Relaxed structures from a DFT study of the Σ13 (52-70)[0001] symmetric tilt grain boundary in hcp Ru

They can include metastable forms and reference structures, such as a clean host or a free molecule. Learned potentials proposed many of the starting structures, and made any amorphous part.

One form of the boundary (Ru140), relaxed in r2SCAN:
140
Lattice="4.2623 0 0 0 16.8871 0 0 0 26.8735" pbc="T T T"
Ru 1.066 8.872 0.242
Ru 3.197 3.237 0.312
Ru 3.197 10.392 0.601
Ru 1.066 16.021 0.607
Ru 3.197 0.65 0.952
Ru 1.066 6.275 1.007
Ru 1.066 13.436 1.273
Ru 3.197 7.797 1.366
Ru 3.197 14.938 1.747
Ru 1.066 3.668 1.821
Ru 3.197 5.193 2.149
Ru 1.066 10.83 2.099
Ru 1.066 1.088 2.44
Ru 3.197 12.355 2.376
Ru 1.066 8.231 2.877
Ru 3.197 2.571 2.953
Ru 1.066 15.399 3.249
Ru 3.197 9.745 3.267
Ru 3.197 0.012 3.568
Ru 1.066 5.632 3.655
Ru 1.066 12.832 3.835
Ru 3.197 7.173 3.936
Ru 3.197 14.293 4.375
Ru 1.066 3.008 4.478
Ru 3.197 4.49 4.768
Ru 1.066 10.188 4.771
Ru 3.197 11.725 4.937
Ru 1.066 0.44 4.995
Ru 1.066 7.665 5.479
Ru 3.197 1.923 5.76
Ru 3.197 9.139 5.982
Ru 1.066 14.707 5.969
Ru 1.066 4.945 6.232
Ru 3.197 16.179 6.171
Ru 1.066 12.291 6.321
Ru 3.197 6.515 6.415
Ru 1.066 0.206 7.43
Ru 3.197 4.069 7.543
Ru 1.066 9.664 7.525
Ru 3.197 11.283 7.503
Ru 1.066 2.627 7.758
Ru 3.197 13.889 7.793
Ru 3.197 6.747 8.59
Ru 1.066 12.372 8.677
Ru 1.066 5.166 8.802
Ru 3.197 16.454 8.829
Ru 3.197 9.291 9.112
Ru 1.066 14.957 9.055
Ru 3.197 2.158 9.434
Ru 1.066 7.828 9.585
Ru 1.066 0.674 9.953
Ru 3.197 11.926 10.053
Ru 3.197 4.758 10.276
Ru 1.066 10.38 10.28
Ru 1.066 3.261 10.573
Ru 3.197 14.513 10.579
Ru 3.197 7.376 11.13
Ru 1.066 13.029 11.155
Ru 3.197 0.212 11.424
Ru 1.066 5.845 11.41
Ru 1.066 15.595 11.746
Ru 3.197 9.96 11.794
Ru 3.197 2.786 12.076
Ru 1.066 8.446 12.178
Ru 1.066 1.291 12.543
Ru 3.197 12.571 12.63
Ru 3.197 5.4 12.903
Ru 1.066 11.051 12.943
Ru 1.066 3.871 13.218
Ru 3.197 15.146 13.27
Ru 3.197 8.015 13.679
Ru 1.066 13.65 13.749
Ru 3.197 0.866 14.043
Ru 1.066 6.495 14.038
Ru 3.197 10.612 14.444
Ru 1.066 16.237 14.389
Ru 3.197 3.451 14.71
Ru 1.066 9.09 14.803
Ru 1.066 1.949 15.184
Ru 3.197 13.219 15.258
Ru 3.197 6.057 15.536
Ru 1.066 11.694 15.586
Ru 1.066 4.532 15.813
Ru 3.197 15.799 15.877
Ru 3.197 8.656 16.314
Ru 1.066 14.316 16.39
Ru 3.197 1.488 16.686
Ru 1.066 7.142 16.704
Ru 1.066 16.875 17.005
Ru 3.197 11.255 17.092
Ru 3.197 4.055 17.272
Ru 1.066 9.714 17.373
Ru 1.066 2.594 17.812
Ru 3.197 13.879 17.915
Ru 3.197 6.699 18.207
Ru 1.066 12.397 18.205
Ru 1.066 5.163 18.374
Ru 3.197 16.448 18.432
Ru 3.197 9.222 18.916
Ru 1.066 14.964 19.197
Ru 3.197 2.18 19.406
Ru 1.066 7.748 19.418
Ru 1.066 0.708 19.608
Ru 3.197 11.942 19.669
Ru 3.197 4.596 19.758
Ru 1.066 10.372 19.852
Ru 1.066 5.605 20.94
Ru 3.197 16.681 20.867
Ru 3.197 7.224 20.962
Ru 1.066 12.818 20.98
Ru 1.066 2.998 21.229
Ru 3.197 14.26 21.195
Ru 1.066 10.14 22.027
Ru 3.197 4.515 22.114
Ru 3.197 11.722 22.238
Ru 1.066 0.433 22.266
Ru 3.197 1.93 22.492
Ru 1.066 7.596 22.549
Ru 1.066 14.729 22.871
Ru 3.197 9.059 23.022
Ru 3.197 16.214 23.39
Ru 1.066 4.961 23.49
Ru 3.197 6.507 23.717
Ru 1.066 12.129 23.713
Ru 1.066 2.374 24.016
Ru 3.197 13.626 24.01
Ru 3.197 3.858 24.591
Ru 1.066 9.511 24.567
Ru 3.197 11.042 24.847
Ru 1.066 16.675 24.861
Ru 3.197 1.292 25.183
Ru 1.066 6.927 25.231
Ru 1.066 14.101 25.513
Ru 3.197 8.441 25.615
Ru 3.197 15.597 25.98
Ru 1.066 4.316 26.067
Ru 1.066 11.487 26.34
Ru 3.197 5.836 26.379
Ru 1.066 1.741 26.706
Ru 3.197 13.016 26.655

One form of the boundary (Ru154), relaxed in r2SCAN:
154
Lattice="4.2623 0 0 0 16.8871 0 0 0 29.4987" pbc="T T T"
Ru 3.197 3.485 0.139
Ru 1.066 9.117 0.206
Ru 3.197 10.621 0.52
Ru 1.066 16.207 0.501
Ru 3.197 0.896 0.687
Ru 1.066 6.541 0.753
Ru 3.197 8.018 1.349
Ru 1.066 13.638 1.368
Ru 1.066 3.939 1.645
Ru 3.197 15.108 1.694
Ru 3.197 5.426 1.862
Ru 1.066 11.058 1.944
Ru 1.066 1.37 2.034
Ru 3.197 12.575 2.695
Ru 3.197 2.885 2.908
Ru 1.066 8.502 3.017
Ru 3.197 0.274 3.201
Ru 1.066 6.063 3.244
Ru 3.197 9.965 3.158
Ru 1.066 15.56 3.179
Ru 1.066 1.276 4.365
Ru 1.066 11.006 4.388
Ru 3.197 5.161 4.494
Ru 3.197 14.884 4.573
Ru 1.066 3.704 4.678
Ru 1.066 13.409 4.843
Ru 3.197 7.794 4.858
Ru 3.197 0.677 5.709
Ru 1.066 6.294 5.657
Ru 3.197 10.407 5.823
Ru 1.066 15.984 5.832
Ru 1.066 8.896 6.056
Ru 3.197 3.252 6.263
Ru 3.197 12.985 6.504
Ru 1.066 1.789 6.805
Ru 1.066 11.486 6.963
Ru 3.197 5.867 7.076
Ru 3.197 15.578 7.324
Ru 1.066 4.361 7.387
Ru 3.197 8.459 7.585
Ru 1.066 14.068 7.651
Ru 3.197 1.319 8.247
Ru 1.066 6.967 8.173
Ru 3.197 11.034 8.44
Ru 1.066 16.672 8.503
Ru 1.066 9.531 8.772
Ru 3.197 3.908 8.88
Ru 3.197 13.611 9.142
Ru 1.066 2.402 9.346
Ru 1.066 12.109 9.568
Ru 3.197 6.508 9.66
Ru 1.066 5 10.016
Ru 3.197 16.22 9.984
Ru 3.197 9.082 10.304
Ru 1.066 14.686 10.288
Ru 3.197 1.972 10.817
Ru 1.066 7.584 10.776
Ru 1.066 0.438 11.125
Ru 3.197 11.677 11.074
Ru 1.066 10.165 11.425
Ru 3.197 4.567 11.523
Ru 3.197 14.268 11.779
Ru 1.066 3.059 11.936
Ru 1.066 12.762 12.207
Ru 3.197 7.153 12.289
Ru 1.066 5.642 12.649
Ru 3.197 16.881 12.607
Ru 3.197 9.73 12.92
Ru 1.066 15.351 12.889
Ru 3.197 2.627 13.438
Ru 1.066 8.23 13.442
Ru 3.197 12.313 13.726
Ru 1.066 1.098 13.762
Ru 1.066 10.808 14.035
Ru 3.197 5.193 14.138
Ru 3.197 14.879 14.339
Ru 1.066 3.7 14.602
Ru 1.066 13.402 14.888
Ru 3.197 7.77 14.955
Ru 3.197 0.68 15.251
Ru 1.066 6.266 15.27
Ru 1.066 15.991 15.437
Ru 3.197 10.346 15.502
Ru 3.197 3.249 16.118
Ru 1.066 8.869 16.098
Ru 1.066 1.779 16.444
Ru 3.197 12.949 16.394
Ru 1.066 11.461 16.611
Ru 3.197 5.829 16.693
Ru 3.197 15.517 16.783
Ru 1.066 4.313 17.444
Ru 1.066 14.002 17.658
Ru 3.197 8.385 17.767
Ru 3.197 1.327 17.928
Ru 1.066 6.923 17.907
Ru 3.197 10.824 17.993
Ru 1.066 16.613 17.951
Ru 3.197 5.881 19.137
Ru 3.197 15.611 19.114
Ru 1.066 11.726 19.243
Ru 1.066 2.003 19.322
Ru 3.197 13.183 19.427
Ru 3.197 3.478 19.593
Ru 1.066 9.093 19.607
Ru 3.197 10.593 20.406
Ru 1.066 16.21 20.459
Ru 3.197 0.903 20.581
Ru 1.066 6.48 20.572
Ru 3.197 7.991 20.805
Ru 1.066 13.635 21.012
Ru 1.066 3.902 21.253
Ru 3.197 15.099 21.555
Ru 3.197 5.401 21.712
Ru 1.066 11.02 21.825
Ru 1.066 1.309 22.074
Ru 3.197 12.526 22.136
Ru 1.066 8.428 22.335
Ru 3.197 2.819 22.401
Ru 3.197 9.92 22.923
Ru 1.066 15.568 22.997
Ru 1.066 5.854 23.189
Ru 3.197 0.215 23.253
Ru 3.197 7.356 23.522
Ru 1.066 12.979 23.629
Ru 1.066 3.276 23.891
Ru 3.197 14.485 24.096
Ru 3.197 4.779 24.317
Ru 1.066 10.379 24.409
Ru 1.066 0.667 24.733
Ru 3.197 11.887 24.765
Ru 3.197 2.201 25.037
Ru 1.066 7.805 25.054
Ru 3.197 9.303 25.525
Ru 1.066 14.915 25.567
Ru 1.066 5.21 25.824
Ru 3.197 16.449 25.874
Ru 3.197 6.722 26.175
Ru 1.066 12.32 26.272
Ru 1.066 2.619 26.528
Ru 3.197 13.828 26.686
Ru 3.197 4.125 26.957
Ru 1.066 9.734 27.039
Ru 1.066 0.006 27.356
Ru 3.197 11.245 27.398
Ru 3.197 1.536 27.638
Ru 1.066 7.157 27.669
Ru 3.197 8.657 28.191
Ru 1.066 14.26 28.187
Ru 1.066 4.574 28.475
Ru 3.197 15.789 28.511
Ru 3.197 6.079 28.784
Ru 1.066 11.694 28.887
Ru 1.066 2.008 29.089
Ru 3.197 13.187 29.351

One form of the boundary (Ru150), relaxed in r2SCAN:
150
Lattice="4.2623 0 0 0 16.8871 0 0 0 28.776" pbc="T T T"
Ru 3.197 15.248 0.029
Ru 1.066 4.036 0.094
Ru 3.197 5.537 0.51
Ru 1.066 11.111 0.468
Ru 3.197 12.623 0.834
Ru 1.066 1.416 0.875
Ru 3.197 2.945 1.203
Ru 1.066 8.541 1.234
Ru 1.066 15.696 1.5
Ru 3.197 10.041 1.638
Ru 3.197 0.315 1.99
Ru 1.066 5.968 2.046
Ru 1.066 13.074 2.319
Ru 3.197 7.472 2.373
Ru 3.197 14.605 2.591
Ru 1.066 3.406 2.681
Ru 1.066 10.49 3.136
Ru 3.197 4.894 3.241
Ru 1.066 0.773 3.472
Ru 3.197 11.991 3.495
Ru 3.197 2.296 3.777
Ru 1.066 7.918 3.855
Ru 1.066 15.081 4.036
Ru 3.197 9.413 4.29
Ru 3.197 16.541 4.591
Ru 1.066 5.324 4.761
Ru 3.197 6.842 5.009
Ru 1.066 12.392 4.992
Ru 3.197 13.963 5.127
Ru 1.066 2.719 5.181
Ru 3.197 4.217 5.967
Ru 1.066 9.814 5.953
Ru 1.066 0.104 6.158
Ru 3.197 11.29 6.248
Ru 3.197 1.574 6.338
Ru 1.066 7.432 6.45
Ru 1.066 14.555 6.473
Ru 1.066 2.482 7.575
Ru 3.197 13.552 7.635
Ru 3.197 6.395 7.685
Ru 1.066 11.945 7.663
Ru 1.066 4.906 7.87
Ru 3.197 16.168 7.901
Ru 3.197 9.001 8.174
Ru 1.066 14.652 8.799
Ru 1.066 7.499 8.901
Ru 3.197 1.852 8.951
Ru 1.066 0.348 9.159
Ru 3.197 11.523 9.173
Ru 3.197 4.46 9.508
Ru 1.066 10.06 9.526
Ru 1.066 2.987 10.051
Ru 3.197 14.182 10.146
Ru 3.197 7.076 10.325
Ru 1.066 12.617 10.355
Ru 1.066 5.565 10.645
Ru 3.197 16.781 10.662
Ru 3.197 9.621 11.047
Ru 1.066 15.301 11.233
Ru 3.197 2.515 11.516
Ru 1.066 8.134 11.483
Ru 1.066 0.992 11.812
Ru 3.197 12.202 11.849
Ru 3.197 5.107 12.152
Ru 1.066 10.689 12.222
Ru 1.066 3.607 12.621
Ru 3.197 14.82 12.685
Ru 3.197 7.697 12.978
Ru 1.066 13.293 12.995
Ru 3.197 0.533 13.314
Ru 1.066 6.183 13.324
Ru 3.197 10.269 13.743
Ru 1.066 15.915 13.778
Ru 3.197 3.175 14.098
Ru 1.066 8.762 14.116
Ru 1.066 1.639 14.417
Ru 3.197 12.851 14.482
Ru 3.197 5.776 14.856
Ru 1.066 11.35 14.898
Ru 1.066 4.264 15.222
Ru 3.197 15.471 15.263
Ru 3.197 8.346 15.622
Ru 1.066 13.942 15.591
Ru 3.197 1.191 15.888
Ru 1.066 6.846 16.026
Ru 3.197 10.919 16.434
Ru 1.066 16.572 16.378
Ru 3.197 3.813 16.707
Ru 1.066 9.415 16.761
Ru 1.066 2.282 16.979
Ru 3.197 13.481 17.069
Ru 3.197 6.397 17.524
Ru 1.066 11.993 17.629
Ru 1.066 4.896 17.883
Ru 3.197 16.114 17.86
Ru 3.197 8.969 18.243
Ru 1.066 14.591 18.165
Ru 3.197 1.806 18.424
Ru 1.066 7.474 18.678
Ru 1.066 0.347 18.979
Ru 3.197 11.563 19.149
Ru 3.197 4.495 19.38
Ru 1.066 10.045 19.397
Ru 1.066 2.924 19.515
Ru 3.197 14.168 19.569
Ru 3.197 7.073 20.341
Ru 1.066 12.67 20.355
Ru 3.197 16.783 20.546
Ru 1.066 5.597 20.636
Ru 1.066 15.313 20.726
Ru 3.197 9.455 20.838
Ru 3.197 2.332 20.861
Ru 1.066 3.335 22.024
Ru 3.197 14.405 21.963
Ru 3.197 4.942 22.051
Ru 1.066 10.492 22.073
Ru 1.066 0.719 22.289
Ru 3.197 11.981 22.258
Ru 1.066 7.886 22.562
Ru 3.197 2.235 23.187
Ru 3.197 9.388 23.289
Ru 1.066 15.035 23.339
Ru 3.197 16.539 23.547
Ru 1.066 5.364 23.561
Ru 3.197 6.827 23.914
Ru 1.066 12.427 23.896
Ru 3.197 13.9 24.439
Ru 1.066 2.705 24.534
Ru 3.197 4.27 24.743
Ru 1.066 9.811 24.713
Ru 1.066 0.106 25.05
Ru 3.197 11.322 25.033
Ru 1.066 7.266 25.435
Ru 3.197 1.586 25.621
Ru 3.197 8.753 25.871
Ru 1.066 14.372 25.904
Ru 1.066 4.685 26.237
Ru 3.197 15.895 26.2
Ru 1.066 11.78 26.54
Ru 3.197 6.198 26.61
Ru 3.197 13.28 27.009
Ru 1.066 2.067 27.073
Ru 3.197 3.594 27.383
Ru 1.066 9.19 27.366
Ru 3.197 10.704 27.712
Ru 1.066 16.354 27.702
Ru 1.066 6.618 28.131
Ru 3.197 0.972 28.166
Ru 3.197 8.125 28.504
Ru 1.066 13.713 28.486

One form of the boundary (Ru148), relaxed in r2SCAN:
148
Lattice="4.2623 0 0 0 16.8871 0 0 0 28.3606" pbc="T T T"
Ru 0 9.716 0.019
Ru 2.131 4.065 0.114
Ru 2.131 11.225 0.43
Ru 0 16.835 0.535
Ru 0 7.093 0.824
Ru 2.131 1.462 0.876
Ru 2.131 8.617 1.137
Ru 0 14.235 1.217
Ru 0 4.492 1.623
Ru 2.131 15.743 1.658
Ru 2.131 6.031 1.955
Ru 0 11.641 1.952
Ru 2.131 13.165 2.342
Ru 0 1.904 2.368
Ru 0 9.035 2.625
Ru 2.131 3.398 2.758
Ru 2.131 10.535 3.016
Ru 0 16.172 3.194
Ru 0 6.492 3.44
Ru 2.131 0.828 3.471
Ru 2.131 8.022 3.838
Ru 0 13.617 3.835
Ru 0 3.836 4.257
Ru 2.131 15.083 4.315
Ru 2.131 5.377 4.508
Ru 0 10.93 4.492
Ru 2.131 12.473 4.844
Ru 0 1.311 4.983
Ru 0 8.454 5.327
Ru 2.131 2.814 5.46
Ru 2.131 9.997 5.818
Ru 0 15.473 5.917
Ru 2.131 0.293 6
Ru 0 5.77 5.996
Ru 2.131 7.293 6.326
Ru 0 12.596 6.326
Ru 0 3.213 7.08
Ru 2.131 4.836 7.132
Ru 2.131 13.68 7.193
Ru 0 0.599 7.572
Ru 0 10.474 7.672
Ru 0 7.605 7.779
Ru 2.131 15.923 8.023
Ru 2.131 9.068 8.32
Ru 2.131 1.833 8.46
Ru 0 5.37 8.731
Ru 0 13.083 8.759
Ru 2.131 11.578 8.953
Ru 2.131 4.095 9.443
Ru 0 15.591 9.499
Ru 2.131 6.978 9.938
Ru 0 8.647 9.898
Ru 2.131 14.113 9.901
Ru 0 1.369 10.094
Ru 0 11.132 10.485
Ru 2.131 16.741 10.512
Ru 0 3.891 10.947
Ru 2.131 9.631 10.932
Ru 2.131 2.363 11.298
Ru 0 13.713 11.377
Ru 0 6.522 11.503
Ru 2.131 12.174 11.649
Ru 2.131 5.04 11.961
Ru 0 16.324 12.015
Ru 0 9.153 12.433
Ru 2.131 14.803 12.454
Ru 2.131 7.594 12.667
Ru 0 1.968 12.81
Ru 2.131 0.472 13.213
Ru 0 11.735 13.156
Ru 0 4.597 13.459
Ru 2.131 10.241 13.53
Ru 2.131 3.073 13.876
Ru 0 14.351 13.941
Ru 0 7.171 14.2
Ru 2.131 12.822 14.294
Ru 2.131 5.662 14.611
Ru 0 0.052 14.716
Ru 0 9.794 15.004
Ru 2.131 15.425 15.057
Ru 2.131 8.27 15.317
Ru 0 2.652 15.397
Ru 2.131 1.144 15.838
Ru 0 12.395 15.804
Ru 0 5.246 16.132
Ru 2.131 10.856 16.136
Ru 2.131 3.722 16.522
Ru 0 14.983 16.548
Ru 0 7.852 16.806
Ru 2.131 13.489 16.938
Ru 2.131 6.352 17.196
Ru 0 0.715 17.375
Ru 0 10.395 17.62
Ru 2.131 16.059 17.651
Ru 0 3.27 18.015
Ru 2.131 8.865 18.019
Ru 0 13.052 18.438
Ru 2.131 1.804 18.495
Ru 0 5.957 18.673
Ru 2.131 11.51 18.689
Ru 2.131 4.414 19.024
Ru 0 15.576 19.164
Ru 0 8.433 19.508
Ru 2.131 14.073 19.64
Ru 2.131 6.89 19.999
Ru 0 1.415 20.098
Ru 0 11.117 20.176
Ru 2.131 16.594 20.18
Ru 0 4.291 20.506
Ru 2.131 9.594 20.506
Ru 2.131 12.051 21.312
Ru 0 13.674 21.26
Ru 2.131 3.207 21.373
Ru 0 16.288 21.752
Ru 0 6.413 21.852
Ru 0 9.282 21.959
Ru 2.131 0.964 22.204
Ru 2.131 7.819 22.501
Ru 2.131 15.054 22.64
Ru 0 3.804 22.939
Ru 0 11.517 22.912
Ru 2.131 5.309 23.133
Ru 2.131 12.792 23.623
Ru 0 1.296 23.679
Ru 2.131 2.775 24.081
Ru 0 8.24 24.079
Ru 2.131 9.91 24.118
Ru 0 15.518 24.274
Ru 2.131 0.146 24.692
Ru 0 5.755 24.666
Ru 2.131 7.256 25.112
Ru 0 12.997 25.128
Ru 2.131 14.524 25.479
Ru 0 3.174 25.557
Ru 0 10.366 25.684
Ru 2.131 4.713 25.829
Ru 2.131 11.847 26.142
Ru 0 0.563 26.195
Ru 2.131 2.084 26.634
Ru 0 7.734 26.613
Ru 2.131 9.293 26.848
Ru 0 14.919 26.991
Ru 0 5.152 27.336
Ru 2.131 16.415 27.393
Ru 0 12.29 27.639
Ru 2.131 6.646 27.71
Ru 0 2.536 28.121
Ru 2.131 13.814 28.056

The cleaved cell (Ru140, net moment 0.6 μB), relaxed in r2SCAN:
140
Lattice="4.2623 0 0 0 16.8871 0 0 0 39.8735" pbc="T T F"
Ru 3.197 11.304 6.477
Ru 1.066 9.736 6.792
Ru 3.197 13.827 7.192
Ru 3.197 6.78 7.508
Ru 1.066 12.339 7.487
Ru 1.066 5.249 7.874
Ru 3.197 16.418 7.912
Ru 3.197 9.314 8.217
Ru 1.066 14.939 8.21
Ru 3.197 2.117 8.592
Ru 1.066 7.82 8.577
Ru 1.066 0.653 8.938
Ru 3.197 11.927 8.968
Ru 3.197 4.751 9.279
Ru 1.066 10.421 9.319
Ru 1.066 3.273 9.635
Ru 3.197 14.518 9.704
Ru 3.197 7.365 10.049
Ru 1.066 13.016 10.096
Ru 3.197 0.224 10.421
Ru 1.066 5.854 10.405
Ru 3.197 9.97 10.843
Ru 1.066 15.605 10.797
Ru 3.197 2.807 11.131
Ru 1.066 8.457 11.19
Ru 1.066 1.302 11.541
Ru 3.197 12.569 11.617
Ru 3.197 5.408 11.914
Ru 1.066 11.054 11.97
Ru 1.066 3.887 12.247
Ru 3.197 15.156 12.327
Ru 3.197 8.016 12.68
Ru 1.066 13.652 12.742
Ru 1.066 6.506 13.05
Ru 3.197 0.87 13.072
Ru 1.066 16.243 13.429
Ru 3.197 10.619 13.462
Ru 3.197 3.464 13.729
Ru 1.066 9.095 13.804
Ru 1.066 1.957 14.209
Ru 3.197 13.223 14.262
Ru 3.197 6.071 14.544
Ru 1.066 11.704 14.605
Ru 1.066 4.546 14.83
Ru 3.197 15.807 14.91
Ru 3.197 8.664 15.319
Ru 1.066 14.321 15.407
Ru 3.197 1.496 15.709
Ru 1.066 7.154 15.721
Ru 1.066 16.879 16.032
Ru 3.197 11.269 16.111
Ru 3.197 4.063 16.292
Ru 1.066 9.73 16.385
Ru 1.066 2.604 16.834
Ru 3.197 13.877 16.923
Ru 3.197 6.709 17.219
Ru 1.066 12.399 17.221
Ru 1.066 5.171 17.39
Ru 3.197 16.453 17.453
Ru 3.197 9.235 17.922
Ru 1.066 14.968 18.214
Ru 3.197 2.191 18.417
Ru 1.066 7.761 18.418
Ru 1.066 0.715 18.63
Ru 3.197 11.951 18.693
Ru 3.197 4.612 18.771
Ru 1.066 10.374 18.873
Ru 3.197 16.681 19.882
Ru 1.066 5.63 19.952
Ru 3.197 7.252 19.977
Ru 1.066 12.824 20.015
Ru 1.066 3.018 20.227
Ru 3.197 14.271 20.243
Ru 3.197 4.534 21.119
Ru 1.066 10.158 21.051
Ru 1.066 0.434 21.28
Ru 3.197 11.727 21.273
Ru 3.197 1.942 21.506
Ru 1.066 7.617 21.577
Ru 1.066 14.73 21.907
Ru 3.197 9.078 22.053
Ru 3.197 16.208 22.408
Ru 1.066 4.976 22.493
Ru 3.197 6.522 22.734
Ru 1.066 12.135 22.747
Ru 1.066 2.384 23.021
Ru 3.197 13.629 23.045
Ru 3.197 3.863 23.587
Ru 1.066 9.53 23.598
Ru 3.197 11.059 23.888
Ru 1.066 16.674 23.871
Ru 3.197 1.296 24.182
Ru 1.066 6.947 24.233
Ru 3.197 8.456 24.65
Ru 1.066 14.1 24.552
Ru 3.197 15.603 25
Ru 1.066 4.34 25.053
Ru 3.197 5.865 25.39
Ru 1.066 11.497 25.385
Ru 1.066 1.751 25.7
Ru 3.197 13.017 25.719
Ru 3.197 3.254 26.158
Ru 1.066 8.887 26.159
Ru 3.197 10.409 26.518
Ru 1.066 16.014 26.497
Ru 3.197 0.66 26.836
Ru 1.066 6.296 26.888
Ru 1.066 13.437 27.221
Ru 3.197 7.809 27.278
Ru 1.066 3.682 27.645
Ru 3.197 14.932 27.63
Ru 3.197 5.204 27.997
Ru 1.066 10.83 28.024
Ru 1.066 1.097 28.319
Ru 3.197 12.346 28.351
Ru 3.197 2.596 28.756
Ru 1.066 8.26 28.799
Ru 1.066 15.395 29.099
Ru 3.197 9.775 29.184
Ru 3.197 0.011 29.442
Ru 1.066 5.662 29.528
Ru 1.066 12.797 29.836
Ru 3.197 7.161 29.916
Ru 1.066 3.06 30.257
Ru 3.197 14.301 30.274
Ru 3.197 4.584 30.628
Ru 1.066 10.224 30.655
Ru 1.066 0.453 30.908
Ru 3.197 11.728 31.002
Ru 3.197 1.904 31.385
Ru 1.066 7.576 31.408
Ru 3.197 9.055 31.71
Ru 1.066 14.623 31.753
Ru 1.066 4.978 32.115
Ru 3.197 16.244 32.071
Ru 1.066 12.362 32.347
Ru 3.197 6.455 32.417
Ru 1.066 2.194 32.791
Ru 3.197 3.869 33.084
Ru 1.066 16.805 33.397

The cleaved cell (Ru140, net moment 6.2 μB), relaxed in r2SCAN:
140
Lattice="4.2623 0 0 0 16.8871 0 0 0 39.8735" pbc="T T F"
Ru 3.197 13.886 6.84
Ru 3.197 6.78 7.175
Ru 1.066 12.323 7.171
Ru 1.066 5.224 7.496
Ru 3.197 16.414 7.546
Ru 1.066 14.939 7.846
Ru 3.197 9.318 7.889
Ru 3.197 2.13 8.229
Ru 1.066 7.828 8.201
Ru 1.066 0.652 8.568
Ru 3.197 11.903 8.591
Ru 3.197 4.743 8.905
Ru 1.066 10.424 8.966
Ru 1.066 3.269 9.276
Ru 3.197 14.519 9.329
Ru 3.197 7.389 9.668
Ru 1.066 13.01 9.697
Ru 1.066 5.878 10.007
Ru 3.197 0.223 10.052
Ru 1.066 15.614 10.438
Ru 3.197 9.971 10.455
Ru 3.197 2.812 10.758
Ru 1.066 8.46 10.809
Ru 1.066 1.306 11.169
Ru 3.197 12.567 11.224
Ru 3.197 5.417 11.535
Ru 1.066 11.055 11.583
Ru 1.066 3.895 11.874
Ru 3.197 15.157 11.957
Ru 3.197 8.016 12.312
Ru 1.066 13.651 12.367
Ru 3.197 0.871 12.699
Ru 1.066 6.509 12.675
Ru 3.197 10.624 13.084
Ru 1.066 16.243 13.059
Ru 3.197 3.467 13.356
Ru 1.066 9.099 13.427
Ru 1.066 1.96 13.836
Ru 3.197 13.223 13.881
Ru 3.197 6.072 14.168
Ru 1.066 11.705 14.224
Ru 1.066 4.548 14.457
Ru 3.197 15.811 14.537
Ru 3.197 8.667 14.942
Ru 1.066 14.321 15.034
Ru 3.197 1.501 15.335
Ru 1.066 7.156 15.345
Ru 1.066 -0.001 15.658
Ru 3.197 11.271 15.732
Ru 3.197 4.069 15.918
Ru 1.066 9.731 16.007
Ru 1.066 2.607 16.465
Ru 3.197 13.879 16.558
Ru 3.197 6.711 16.843
Ru 1.066 12.402 16.849
Ru 1.066 5.175 17.017
Ru 3.197 16.456 17.078
Ru 3.197 9.236 17.547
Ru 1.066 14.968 17.837
Ru 3.197 2.188 18.048
Ru 1.066 7.764 18.041
Ru 1.066 0.714 18.257
Ru 3.197 11.945 18.313
Ru 3.197 4.613 18.396
Ru 1.066 10.375 18.498
Ru 3.197 16.683 19.51
Ru 1.066 5.632 19.577
Ru 3.197 7.252 19.601
Ru 1.066 12.827 19.627
Ru 1.066 3.02 19.845
Ru 3.197 14.268 19.844
Ru 3.197 4.536 20.745
Ru 1.066 10.16 20.677
Ru 1.066 0.442 20.905
Ru 3.197 11.734 20.892
Ru 3.197 1.946 21.13
Ru 1.066 7.618 21.201
Ru 1.066 14.734 21.522
Ru 3.197 9.079 21.677
Ru 3.197 16.215 22.032
Ru 1.066 4.979 22.119
Ru 3.197 6.525 22.359
Ru 1.066 12.139 22.371
Ru 1.066 2.389 22.647
Ru 3.197 13.634 22.671
Ru 3.197 3.868 23.216
Ru 1.066 9.53 23.22
Ru 3.197 11.058 23.504
Ru 1.066 16.674 23.496
Ru 3.197 1.298 23.807
Ru 1.066 6.948 23.86
Ru 1.066 14.108 24.17
Ru 3.197 8.456 24.274
Ru 3.197 15.607 24.624
Ru 1.066 4.34 24.68
Ru 3.197 5.866 25.015
Ru 1.066 11.502 24.997
Ru 1.066 1.753 25.326
Ru 3.197 13.025 25.33
Ru 3.197 3.257 25.787
Ru 1.066 8.888 25.783
Ru 3.197 10.409 26.143
Ru 1.066 16.021 26.121
Ru 3.197 0.663 26.466
Ru 1.066 6.298 26.518
Ru 1.066 13.44 26.842
Ru 3.197 7.815 26.913
Ru 1.066 3.683 27.276
Ru 3.197 14.938 27.258
Ru 3.197 5.206 27.624
Ru 1.066 10.838 27.628
Ru 1.066 1.098 27.943
Ru 3.197 12.356 27.946
Ru 3.197 2.595 28.387
Ru 1.066 8.255 28.42
Ru 1.066 15.391 28.739
Ru 3.197 9.78 28.786
Ru 3.197 0.014 29.072
Ru 1.066 5.647 29.14
Ru 1.066 12.81 29.436
Ru 3.197 7.15 29.537
Ru 1.066 3.059 29.897
Ru 3.197 14.305 29.9
Ru 3.197 4.579 30.261
Ru 1.066 10.222 30.294
Ru 1.066 0.454 30.537
Ru 3.197 11.783 30.606
Ru 3.197 1.9 31.016
Ru 1.066 7.593 31.035
Ru 3.197 9.072 31.424
Ru 1.066 14.611 31.422
Ru 1.066 4.993 31.744
Ru 3.197 16.234 31.702
Ru 1.066 12.309 32.019
Ru 3.197 6.449 32.074
Ru 1.066 2.209 32.418
Ru 3.197 3.864 32.723
Ru 1.066 9.602 32.796
Ru 3.197 11.119 33.034
Ru 1.066 16.816 33.031
